Relaxed surfaces of CaRh3Te6 (P-31m)

Miller indices refer to the conventional cell with roughly a = 6.8 Å, c = 7.1 Å. A slab's termination, or an adsorbate's site, needn't be the most stable one. Unless it was free, the lattice is the bulk crystal's, which may come from another functional.

A (0001) slab (4 Ca, 12 Rh and 24 Te atoms), relaxed in r2SCAN:
40
Lattice="7.0018 0 0 0 12.1274 0 0 0 28.2051" pbc="T T F"
Ca 0.018 0 7.758
Te 4.581 0 9.424
Te 1.181 2.11 9.463
Te 4.673 4.108 9.534
Te 4.673 8.02 9.534
Te 1.181 10.018 9.463
Te 1.231 6.064 9.556
Rh 6.985 0 10.781
Rh 3.502 2.055 10.811
Rh 3.502 10.073 10.811
Rh 0.004 4.077 10.869
Rh 0.004 8.051 10.869
Rh 3.525 6.064 10.979
Te 2.347 0 12.102
Te 5.79 2.056 12.094
Te 5.79 10.071 12.094
Te 2.325 3.969 12.191
Te 5.943 6.064 12.185
Te 2.325 8.159 12.191
Ca 6.969 0 14.072
Ca 3.534 6.064 14.133
Te 4.56 0 16.02
Te 1.176 2.095 16.014
Te 1.176 10.032 16.014
Te 4.713 4.007 16.111
Te 1.154 6.064 16.103
Te 4.713 8.12 16.111
Rh 6.978 0 17.226
Rh 3.496 1.987 17.336
Rh 3.496 10.14 17.336
Rh 7 4.009 17.394
Rh 3.518 6.064 17.424
Rh 7 8.119 17.394
Te 2.269 0 18.649
Te 5.83 1.956 18.671
Te 2.32 3.954 18.743
Te 2.32 8.173 18.743
Te 5.83 10.171 18.671
Te 5.922 6.064 18.781
Ca 3.483 6.064 20.447

A (0001) slab (2 Ca, 6 Rh and 12 Te atoms), relaxed in r2SCAN with the first 7 atoms held:
20
Lattice="7.0018 0 0 -3.5009 6.0637 0 0 0 26.2205" pbc="T T F"
Ca 0 0 12.118
Te 4.627 0 14.103
Te 1.188 2.057 14.103
Te -2.313 4.007 14.103
Rh 0 0 15.414
Rh 3.501 2.021 15.414
Rh 0 4.042 15.414
Te 4.704 0 7.545
Te 1.149 1.99 7.545
Te -2.352 4.073 7.545
Rh 3.501 2.021 8.862
Rh 0 4.042 8.862
Rh 0 0 8.961
Te 2.408 0 10.159
Te -1.204 2.085 10.159
Te 2.297 3.978 10.159
Te 2.407 0 16.767
Te -1.204 2.085 16.767
Te 2.297 3.979 16.767
Ca 0 0 18.436
